Relaxed structures: Cmcm CaTi2O4(001) on P-4m2 Si3Ge(210) [diamond structure (310)]

7 cells of CaTi2O4(001) on 2 of Si3Ge(210), with [5-10] along [1-20]; the film is strained by −4.2% and −4.7% in the plane and +4.3% along its normal. The learned potential PET-MAD placed the film on the substrate, for up to three pairs of terminations. DFT then relaxed up to 6 Å on each side of the interface, with the rest of the substrate held and the rest of the film rigid, and the same atoms of each slab alone.

The strained slab of Cmcm CaTi2O4(001) alone (21 Ca, 84 O and 42 Ti atoms), relaxed in r2SCAN+rVV10:
147
Lattice="0 8.6493 0 -10.9919 0 0 0 0 28.8" pbc="T T F"
Ca -5.196 5.487 6.551
Ca -8.7 6.146 7.377
Ca -5.401 0.102 8.011
Ca -9.535 1.743 8.036
Ca -0.57 7.894 8.041
Ca -3.586 2.7 8.072
O -5.718 4.093 8.091
Ca -1.913 5.198 8.086
O -7.406 1.686 8.231
O -10.762 5.737 8.211
O -4.455 6.736 8.2
O -9.325 8.12 8.242
O -3.039 0.575 8.27
O -1.378 3.088 8.261
O -0.444 0.832 9.586
O -5.123 1.984 9.634
O -9.871 3.283 9.615
O -3.55 4.498 9.608
O -8.313 5.783 9.567
O -2.017 6.984 9.587
O -6.733 8.205 9.686
Ti -5.57 4.016 9.87
Ti -4.002 6.465 9.948
Ti -2.466 0.316 9.98
Ti -7.076 1.565 9.974
Ti -0.817 2.778 9.957
Ti -10.222 5.238 9.967
Ti -8.663 7.746 9.993
O -0.997 4.623 10.738
O -8.833 0.94 10.758
O -2.55 2.141 10.798
O -7.246 3.381 10.802
O -5.689 5.806 10.806
O -10.398 7.083 10.786
O -4.138 8.279 10.826
Ti -10.647 0.319 11.416
Ti -4.368 1.548 11.432
Ti -9.078 2.803 11.416
Ti -2.801 4.027 11.424
Ti -7.516 5.267 11.379
Ti -1.219 6.499 11.416
Ti -5.951 7.705 11.422
O -6.28 1.018 11.835
O -0.008 2.28 11.819
O -4.711 3.498 11.786
O -9.442 4.751 11.804
O -3.145 5.97 11.804
O -7.879 7.212 11.821
O -1.579 8.445 11.802
O -10.192 0.032 13.298
Ca -7.915 0.319 13.299
O -3.911 1.267 13.298
Ca -1.634 1.555 13.299
O -8.622 2.503 13.298
Ca -6.345 2.791 13.299
O -2.341 3.739 13.298
Ca -0.063 4.026 13.299
O -7.052 4.974 13.298
Ca -4.774 5.262 13.299
O -0.771 6.21 13.298
Ca -9.485 6.497 13.299
O -5.481 7.445 13.298
Ca -3.204 7.733 13.299
O -6.312 1.039 14.815
O -0.031 2.274 14.815
O -4.742 3.51 14.815
O -9.453 4.745 14.815
O -3.172 5.981 14.815
O -7.882 7.216 14.815
O -1.601 8.452 14.815
Ti -10.641 0.305 15.207
Ti -4.36 1.54 15.207
Ti -9.071 2.776 15.207
Ti -2.79 4.011 15.207
Ti -7.5 5.247 15.207
Ti -1.219 6.483 15.207
Ti -5.93 7.718 15.207
O -8.879 0.932 15.914
O -2.598 2.168 15.914
O -7.309 3.403 15.914
O -1.028 4.639 15.914
O -5.738 5.874 15.914
O -10.449 7.11 15.914
O -4.168 8.346 15.914
Ti -2.406 0.324 16.62
Ti -7.117 1.559 16.62
Ti -0.836 2.795 16.62
Ti -5.546 4.03 16.62
Ti -10.257 5.266 16.62
Ti -3.976 6.502 16.62
Ti -8.687 7.737 16.62
O -0.451 0.828 17.012
O -5.161 2.064 17.012
O -9.872 3.299 17.012
O -3.591 4.535 17.012
O -8.302 5.771 17.012
O -2.021 7.006 17.012
O -6.732 8.242 17.012
Ca -5.104 0.298 18.479
O -2.845 0.6 18.508
Ca -9.815 1.533 18.479
O -7.556 1.836 18.508
Ca -3.534 2.769 18.479
O -1.275 3.071 18.508
Ca -8.245 4.005 18.479
O -5.986 4.307 18.508
Ca -1.964 5.24 18.479
O -10.697 5.543 18.508
Ca -6.675 6.476 18.479
O -4.416 6.778 18.508
Ca -0.394 7.711 18.479
O -9.126 8.014 18.508
O -0.47 0.838 19.936
O -5.181 2.073 19.936
O -9.892 3.309 19.936
O -3.611 4.544 19.936
O -8.321 5.78 19.936
O -2.04 7.016 19.936
O -6.751 8.251 19.936
Ti -2.421 0.337 20.462
Ti -7.132 1.572 20.462
Ti -0.851 2.808 20.462
Ti -5.562 4.043 20.462
Ti -10.273 5.279 20.462
Ti -3.992 6.515 20.462
Ti -8.702 7.75 20.462
O -8.929 0.976 21.091
O -2.648 2.212 21.091
O -7.359 3.447 21.091
O -1.078 4.683 21.091
O -5.789 5.919 21.091
O -10.5 7.154 21.091
O -4.218 8.39 21.091
Ti -10.772 0.411 21.623
Ti -4.491 1.647 21.623
Ti -9.202 2.882 21.623
Ti -2.921 4.118 21.623
Ti -7.631 5.354 21.623
Ti -1.35 6.589 21.623
Ti -6.061 7.825 21.623
O -6.246 1.025 22.21
O -10.957 2.261 22.21
O -4.676 3.496 22.21
O -9.387 4.732 22.21
O -3.106 5.968 22.21
O -7.816 7.203 22.21
O -1.535 8.439 22.21

The interface (21 Ca, 26 Ge, 12 H, 84 O, 78 Si and 42 Ti atoms), relaxed in r2SCAN+rVV10:
263
Lattice="0 8.6493 0 -10.9919 0 0 0 0 51.84" pbc="T T F"
H -8.513 3.709 6.651
H -3.017 3.709 6.651
H -6.966 5.462 7.083
H -1.47 5.462 7.083
H -10.45 6.645 7.538
H -4.954 6.645 7.538
H -9.943 2.549 7.621
H -4.447 2.549 7.621
H -6.067 0.759 7.733
H -0.571 0.759 7.733
Si -7.999 4.6 7.721
Si -2.503 4.6 7.721
H -7.453 8.232 8.423
H -1.957 8.232 8.423
Ge -10.886 1.829 8.575
Ge -5.39 1.829 8.575
Si -9.601 6.06 8.617
Si -4.105 6.06 8.617
Si -6.899 3.449 9.45
Si -1.403 3.449 9.45
Si -8.303 7.753 9.544
Si -2.807 7.753 9.544
Si -9.597 0.883 10.337
Si -4.101 0.883 10.337
Ge -5.496 5.164 10.329
Ge 0 5.164 10.329
Si -8.243 2.6 11.189
Si -2.747 2.6 11.189
Si -6.894 6.901 11.211
Si -1.398 6.901 11.211
Ge -5.507 0.002 12.058
Ge -0.011 0.002 12.058
Si -9.581 4.33 12.063
Si -4.085 4.33 12.063
Si -6.907 1.734 12.924
Si -1.411 1.734 12.924
Si -8.24 6.053 12.937
Si -2.744 6.053 12.937
Ge -5.496 3.46 13.791
Ge 0 3.46 13.791
Si -9.591 7.784 13.791
Si -4.095 7.784 13.791
Si -8.244 0.865 14.656
Si -2.748 0.865 14.656
Si -6.897 5.19 14.656
Si -1.401 5.19 14.656
Si -9.591 2.595 15.521
Si -4.095 2.595 15.521
Ge -5.496 6.919 15.521
Ge 0 6.919 15.521
Si -6.897 0 16.386
Si -1.401 0 16.386
Si -8.244 4.325 16.386
Si -2.748 4.325 16.386
Ge -5.496 1.73 17.251
Ge 0 1.73 17.251
Si -9.591 6.054 17.251
Si -4.095 6.054 17.251
Si -6.897 3.46 18.116
Si -1.401 3.46 18.116
Si -8.244 7.784 18.116
Si -2.748 7.784 18.116
Si -9.591 0.865 18.981
Si -4.095 0.865 18.981
Ge -5.496 5.19 18.981
Ge 0 5.19 18.981
Si -8.244 2.595 19.846
Si -2.748 2.595 19.846
Si -6.897 6.919 19.846
Si -1.401 6.919 19.846
Ge -5.496 0 20.711
Ge 0 0 20.711
Si -9.591 4.325 20.711
Si -4.095 4.325 20.711
Si -6.897 1.73 21.576
Si -1.401 1.73 21.576
Si -8.244 6.054 21.576
Si -2.748 6.054 21.576
Ge -5.496 3.46 22.441
Ge 0 3.46 22.441
Si -9.591 7.784 22.441
Si -4.095 7.784 22.441
Si -8.244 0.865 23.306
Si -2.748 0.865 23.306
Si -6.897 5.19 23.306
Si -1.401 5.19 23.306
Si -9.591 2.595 24.171
Si -4.095 2.595 24.171
Ge -5.496 6.919 24.171
Ge 0 6.919 24.171
Si -2.78 4.343 24.964
Si -8.282 4.356 25.003
Si -6.922 8.625 25.088
Si -1.401 8.632 25.075
Ge -10.934 1.698 25.922
Ge -5.542 1.769 25.892
Si -4.123 6.021 25.917
Si -9.612 6.04 25.973
Si -1.356 3.519 26.586
Si -6.934 3.584 26.734
Si -2.745 7.672 26.803
Si -8.179 7.664 26.901
Si -4.107 0.769 27.528
Si -9.507 0.775 27.661
Ge -0.069 5.201 27.72
Ge -5.524 5.3 27.742
Si -2.818 2.599 28.103
Si -8.329 2.673 28.407
Si -1.619 6.786 28.703
Si -7.026 6.858 28.87
Ge -0.214 0.014 29.195
Ge -5.684 0.339 29.234
Si -4.236 3.955 29.331
Si -10.215 3.768 29.463
Si -1.105 2.166 29.606
Si -6.263 2.64 29.662
O -2.002 2.28 31.091
O -6.808 3.441 31.096
O -8.4 1.016 31.184
O -0.626 4.79 31.18
O -5.251 5.931 31.211
O -3.568 8.451 31.238
Ti -0.846 6.748 31.33
O -9.893 7.067 31.254
Ti -8.776 2.95 31.397
Ti -7.183 5.537 31.412
Ti -10.233 0.434 31.535
Ti -4.04 1.702 31.472
Ti -2.533 4.292 31.47
Ti -5.559 7.841 31.48
O -8.854 4.761 32.347
O -2.599 6.068 32.318
O -5.734 1.04 32.42
O -10.448 2.305 32.354
O -7.313 7.28 32.357
O -0.995 8.49 32.397
O -4.142 3.522 32.454
Ti -7.594 0.531 32.91
Ti -5.99 2.967 32.927
Ti -10.745 4.248 32.859
Ti -4.462 5.442 32.897
Ti -9.158 6.658 32.911
Ti -2.866 7.941 32.88
Ti -1.279 1.745 32.956
O -3.197 1.245 33.304
O -7.917 2.446 33.324
O -1.656 3.689 33.29
O -6.374 4.909 33.278
O -0.084 6.158 33.327
O -4.758 7.393 33.336
O -9.471 8.614 33.371
Ca -4.858 0.523 34.77
O -0.858 1.468 34.829
Ca -9.577 1.774 34.787
O -5.567 2.697 34.845
Ca -3.3 3.007 34.779
O -10.293 3.94 34.818
Ca -8.008 4.223 34.763
O -3.998 5.174 34.848
Ca -1.72 5.466 34.768
Ca -6.425 6.694 34.771
Ca -0.156 7.93 34.783
O -7.127 0.222 34.854
O -8.69 6.385 34.869
O -2.418 7.65 34.859
O -9.556 0.018 36.315
O -3.275 1.253 36.315
O -7.986 2.489 36.315
O -1.705 3.725 36.315
O -6.415 4.96 36.315
O -0.134 6.196 36.315
O -4.845 7.431 36.315
Ti -7.6 0.523 36.708
Ti -1.319 1.758 36.708
Ti -6.03 2.994 36.708
Ti -10.741 4.229 36.708
Ti -4.46 5.465 36.708
Ti -9.17 6.701 36.708
Ti -2.889 7.936 36.708
O -5.837 1.15 37.411
O -10.548 2.386 37.411
O -4.267 3.621 37.411
O -8.978 4.857 37.411
O -2.697 6.093 37.411
O -7.408 7.328 37.411
O -1.127 8.564 37.411
Ti -10.357 0.541 38.119
Ti -4.076 1.777 38.119
Ti -8.787 3.012 38.119
Ti -2.506 4.248 38.119
Ti -7.216 5.483 38.119
Ti -0.935 6.719 38.119
Ti -5.646 7.955 38.119
O -8.404 1.044 38.512
O -2.123 2.279 38.512
O -6.834 3.515 38.512
O -0.552 4.75 38.512
O -5.263 5.986 38.512
O -9.974 7.222 38.512
O -3.693 8.457 38.512
Ca -2.091 0.527 40.028
O -10.806 0.815 40.028
Ca -6.802 1.763 40.028
O -4.524 2.05 40.028
Ca -0.521 2.998 40.028
O -9.235 3.286 40.028
Ca -5.232 4.234 40.028
O -2.954 4.521 40.028
Ca -9.943 5.469 40.028
O -7.665 5.757 40.028
Ca -3.661 6.705 40.028
O -1.384 6.993 40.028
Ca -8.372 7.941 40.028
O -6.095 8.228 40.028
O -8.416 1.044 41.531
O -2.135 2.28 41.531
O -6.846 3.515 41.531
O -0.565 4.751 41.531
O -5.276 5.987 41.531
O -9.986 7.222 41.531
O -3.705 8.458 41.531
Ti -10.361 0.54 41.904
Ti -4.08 1.775 41.904
Ti -8.791 3.011 41.904
Ti -2.51 4.246 41.904
Ti -7.221 5.482 41.904
Ti -0.94 6.718 41.904
Ti -5.65 7.953 41.904
O -5.852 1.163 42.587
O -10.563 2.399 42.587
O -4.282 3.635 42.587
O -8.992 4.87 42.587
O -2.711 6.106 42.587
O -7.422 7.342 42.587
O -1.141 8.577 42.587
Ti -7.598 0.536 43.352
Ti -1.317 1.771 43.352
Ti -6.028 3.007 43.352
Ti -10.738 4.243 43.352
Ti -4.457 5.478 43.352
Ti -9.168 6.714 43.352
Ti -2.887 7.95 43.352
O -9.568 0.047 43.755
O -3.287 1.283 43.755
O -7.998 2.518 43.755
O -1.717 3.754 43.755
O -6.427 4.99 43.755
O -0.146 6.225 43.755
O -4.857 7.461 43.755
O -7.087 0.214 45.103
O -0.806 1.45 45.103
O -5.517 2.685 45.103
O -10.228 3.921 45.103
O -3.947 5.156 45.103
O -8.658 6.392 45.103
O -2.377 7.628 45.103
Ca -4.936 0.586 45.194
Ca -9.647 1.821 45.194
Ca -3.366 3.057 45.194
Ca -8.077 4.293 45.194
Ca -1.796 5.528 45.194
Ca -6.507 6.764 45.194
Ca -0.226 8 45.194

The strained slab of Cmcm CaTi2O4(001) alone (21 Ca, 84 O and 42 Ti atoms), relaxed in r2SCAN+rVV10:
147
Lattice="0 8.6493 0 -10.9919 0 0 0 0 28" pbc="T T F"
O -8.468 1.007 6.919
O -2.187 2.242 6.919
O -6.898 3.478 6.919
O -0.617 4.713 6.919
O -5.328 5.949 6.919
O -10.038 7.185 6.919
O -3.757 8.42 6.919
Ti -10.216 0.383 7.508
Ti -3.935 1.618 7.508
Ti -8.646 2.854 7.508
Ti -2.365 4.09 7.508
Ti -7.076 5.325 7.508
Ti -0.794 6.561 7.508
Ti -5.505 7.796 7.508
O -5.784 1.053 8.092
O -10.495 2.288 8.092
O -4.214 3.524 8.092
O -8.924 4.759 8.092
O -2.643 5.995 8.092
O -7.354 7.231 8.092
O -1.073 8.466 8.092
Ti -7.601 0.467 8.705
Ti -1.32 1.702 8.705
Ti -6.031 2.938 8.705
Ti -10.742 4.174 8.705
Ti -4.461 5.41 8.705
Ti -9.172 6.645 8.705
Ti -2.891 7.881 8.705
O -3.26 1.194 9.232
O -7.971 2.429 9.232
O -1.689 3.665 9.232
O -6.4 4.9 9.232
O -0.119 6.136 9.232
O -4.83 7.372 9.232
O -9.54 8.607 9.232
O -7.162 0.192 10.661
Ca -4.906 0.499 10.679
O -0.881 1.427 10.661
Ca -9.617 1.734 10.679
O -5.592 2.663 10.661
Ca -3.336 2.97 10.679
O -10.303 3.899 10.661
Ca -8.046 4.206 10.679
O -4.022 5.134 10.661
Ca -1.765 5.441 10.679
O -8.732 6.37 10.661
Ca -6.476 6.677 10.679
O -2.451 7.606 10.661
Ca -0.195 7.912 10.679
O -3.291 1.212 12.156
O -8.002 2.448 12.156
O -1.721 3.683 12.156
O -6.431 4.919 12.156
O -0.15 6.155 12.156
O -4.861 7.39 12.156
O -9.572 8.626 12.156
Ti -7.616 0.481 12.549
Ti -1.335 1.717 12.549
Ti -6.046 2.953 12.549
Ti -10.757 4.188 12.549
Ti -4.476 5.424 12.549
Ti -9.187 6.659 12.549
Ti -2.905 7.895 12.549
O -5.854 1.109 13.252
O -10.564 2.344 13.252
O -4.283 3.58 13.252
O -8.994 4.816 13.252
O -2.713 6.051 13.252
O -7.424 7.287 13.252
O -1.143 8.523 13.252
Ti -10.373 0.5 13.96
Ti -4.092 1.735 13.96
Ti -8.803 2.971 13.96
Ti -2.522 4.207 13.96
Ti -7.232 5.442 13.96
Ti -0.951 6.678 13.96
Ti -5.662 7.913 13.96
O -8.42 1.002 14.352
O -2.139 2.238 14.352
O -6.85 3.473 14.352
O -0.569 4.709 14.352
O -5.279 5.945 14.352
O -9.99 7.18 14.352
O -3.709 8.416 14.352
Ca -2.107 0.486 15.868
O -10.822 0.773 15.868
Ca -6.818 1.721 15.868
O -4.541 2.009 15.868
Ca -0.537 2.957 15.868
O -9.252 3.245 15.868
Ca -5.248 4.192 15.868
O -2.97 4.48 15.868
Ca -9.959 5.428 15.868
O -7.681 5.716 15.868
Ca -3.677 6.664 15.868
O -1.4 6.951 15.868
Ca -8.388 7.899 15.868
O -6.111 8.187 15.868
O -8.432 1.003 17.371
O -2.151 2.238 17.371
O -6.862 3.474 17.371
O -0.581 4.71 17.371
O -5.292 5.945 17.371
O -10.002 7.181 17.371
O -3.721 8.416 17.371
Ti -10.377 0.498 17.745
Ti -4.096 1.734 17.745
Ti -8.807 2.97 17.745
Ti -2.526 4.205 17.745
Ti -7.237 5.441 17.745
Ti -0.956 6.676 17.745
Ti -5.666 7.912 17.745
O -5.868 1.122 18.428
O -10.579 2.358 18.428
O -4.298 3.593 18.428
O -9.008 4.829 18.428
O -2.727 6.065 18.428
O -7.438 7.3 18.428
O -1.157 8.536 18.428
Ti -7.614 0.495 19.193
Ti -1.333 1.73 19.193
Ti -6.044 2.966 19.193
Ti -10.755 4.201 19.193
Ti -4.473 5.437 19.193
Ti -9.184 6.673 19.193
Ti -2.903 7.908 19.193
O -9.584 0.006 19.596
O -3.303 1.241 19.596
O -8.014 2.477 19.596
O -1.733 3.713 19.596
O -6.444 4.948 19.596
O -0.162 6.184 19.596
O -4.873 7.419 19.596
O -7.103 0.173 20.944
O -0.822 1.408 20.944
O -5.533 2.644 20.944
O -10.244 3.88 20.944
O -3.963 5.115 20.944
O -8.674 6.351 20.944
O -2.393 7.586 20.944
Ca -4.952 0.544 21.035
Ca -9.663 1.78 21.035
Ca -3.382 3.016 21.035
Ca -8.093 4.251 21.035
Ca -1.812 5.487 21.035
Ca -6.523 6.723 21.035
Ca -0.242 7.958 21.035
